Relaxed crystal structures

ZnFeO2 (Pca21), relaxed in r2SCAN+U:
{"group": "Pca2_1", "cell": {"a": 5.548, "b": 6.775, "c": 5.165}, "sites": [["Fe", "4a", 0.4239, 0.1213, 0.28], ["Zn", "4a", 0.5884, 0.3783, 0.7989], ["O", "4a", 0.4333, 0.1336, 0.684], ["O", "4a", 0.5728, 0.3802, 0.1826]]}

ZnMnO2 (Pca21), relaxed in r2SCAN+U:
{"group": "Pca2_1", "cell": {"a": 5.707, "b": 6.66, "c": 5.292}, "sites": [["Mn", "4a", 0.4193, 0.1288, 0.28], ["Zn", "4a", 0.5849, 0.3815, 0.7812], ["O", "4a", 0.425, 0.1341, 0.6707], ["O", "4a", 0.5899, 0.3834, 0.1556]]}

Fe3VO7 (R3), relaxed in r2SCAN+U:
{"group": "R3", "cell": {"a": 7.919, "c": 7.161}, "sites": [["Fe", "9b", 0.1068, 0.8508, 0], ["V", "3a", 0, 0, 0.5902], ["O", "3a", 0, 0, 0.8405], ["O", "9b", 0.9045, 0.1555, 0.1239], ["O", "9b", 0.8091, 0.0188, 0.5115]]}

Fe3SiO6F (P1), relaxed in r2SCAN+U:
{"group": "P1", "cell": {"a": 4.983, "b": 5.135, "c": 5.173, "alpha": 100.98, "beta": 101.13, "gamma": 97.28}, "sites": [["Fe", "1a", 0, 0, 0], ["Fe", "1a", 0.0796, 0.5573, 0.3838], ["Fe", "1a", 0.4445, 0.595, 0.9409], ["Si", "1a", 0.6122, 0.1714, 0.5232], ["O", "1a", 0.1524, 0.7656, 0.7568], ["O", "1a", 0.2216, 0.3621, 0.0785], ["O", "1a", 0.4562, 0.4236, 0.5857], ["O", "1a", 0.6776, 0.039, 0.7755], ["O", "1a", 0.8166, 0.7039, 0.1452], ["O", "1a", 0.8562, 0.2258, 0.3699], ["F", "1a", 0.3708, 0.9324, 0.3039]]}

SiO2 (P3121), relaxed in r2SCAN+U:
{"group": "P3_121", "cell": {"a": 4.925, "c": 5.418}, "sites": [["Si", "3a", 0.4694, 0, "1/3"], ["O", "6c", 0.4133, 0.2682, 0.2148]]}

Fe3ScO6 (Cm), relaxed in r2SCAN+U:
{"group": "Cm", "cell": {"a": 12.713, "b": 3.145, "c": 5.978, "beta": 103.64}, "sites": [["Fe", "2a", 0.0905, 0, 0.7946], ["Fe", "2a", 0.9122, 0, 0.2135], ["Fe", "2a", 0.6571, 0, 0.3126], ["Sc", "2a", 0.34, 0, 0.6866], ["O", "2a", 0.1573, 0, 0.1107], ["O", "2a", 0.8383, 0, 0.9037], ["O", "2a", 0.1695, 0, 0.5609], ["O", "2a", 0.8232, 0, 0.4293], ["O", "2a", 0.4947, 0, 0.2596], ["O", "2a", 0.5089, 0, 0.7476]]}

Fe5Ga3O12 (Cm), relaxed in r2SCAN+U:
{"group": "Cm", "cell": {"a": 12.459, "b": 3.062, "c": 11.779, "beta": 103.87}, "sites": [["Fe", "2a", 0.0905, 0, 0.3973], ["Fe", "2a", 0.9018, 0, 0.6023], ["Fe", "2a", 0.6527, 0, 0.6605], ["Fe", "2a", 0.3389, 0, 0.3399], ["Fe", "2a", 0.3381, 0, 0.8453], ["Ga", "2a", 0.0862, 0, 0.8986], ["Ga", "2a", 0.9097, 0, 0.1054], ["Ga", "2a", 0.6557, 0, 0.1554], ["O", "2a", 0.1574, 0, 0.0541], ["O", "2a", 0.1601, 0, 0.5549], ["O", "2a", 0.8313, 0, 0.4449], ["O", "2a", 0.8354, 0, 0.9508], ["O", "2a", 0.1699, 0, 0.2781], ["O", "2a", 0.1684, 0, 0.786], ["O", "2a", 0.822, 0, 0.2134], ["O", "2a", 0.8229, 0, 0.7201], ["O", "2a", 0.4946, 0, 0.1308], ["O", "2a", 0.4928, 0, 0.6273], ["O", "2a", 0.4992, 0, 0.3726], ["O", "2a", 0.5017, 0, 0.8726]]}

Fe4Ga2O9 (C2/m), relaxed in r2SCAN+U:
{"group": "C2/m", "cell": {"a": 15.025, "b": 3.069, "c": 15.022, "beta": 108.01}, "sites": [["Fe", "4i", 0.2951, 0, 0.2037], ["Fe", "4i", 0.343, 0, 0.001], ["Fe", "4i", 0.6767, 0, 0.334], ["Fe", "4i", 0.0087, 0, 0.6651], ["Ga", "4i", 0.6285, 0, 0.5372], ["Ga", "4i", 0.9603, 0, 0.8697], ["O", "4i", 0.088, 0, 0.9254], ["O", "4i", 0.4225, 0, 0.2626], ["O", "4i", 0.7558, 0, 0.5921], ["O", "4i", 0.2452, 0, 0.0722], ["O", "4i", 0.5798, 0, 0.4073], ["O", "4i", 0.9139, 0, 0.7396], ["O", "4i", 0.7482, 0, 0.2465], ["O", "4i", 0.0841, 0, 0.5773], ["O", "4i", 0.4164, 0, 0.9108]]}

Fe4Ga2O9 (C2/m), relaxed in r2SCAN:
{"group": "C2/m", "cell": {"a": 14.998, "b": 3.053, "c": 15.011, "beta": 108.11}, "sites": [["Fe", "4i", 0.2943, 0, 0.2035], ["Fe", "4i", 0.3428, 0, 0.0016], ["Fe", "4i", 0.677, 0, 0.3339], ["Fe", "4i", 0.0096, 0, 0.6661], ["Ga", "4i", 0.6281, 0, 0.5365], ["Ga", "4i", 0.9596, 0, 0.8698], ["O", "4i", 0.0878, 0, 0.9256], ["O", "4i", 0.4208, 0, 0.2622], ["O", "4i", 0.756, 0, 0.5919], ["O", "4i", 0.2457, 0, 0.073], ["O", "4i", 0.5793, 0, 0.4066], ["O", "4i", 0.9149, 0, 0.7399], ["O", "4i", 0.7472, 0, 0.247], ["O", "4i", 0.084, 0, 0.5779], ["O", "4i", 0.4156, 0, 0.9114]]}
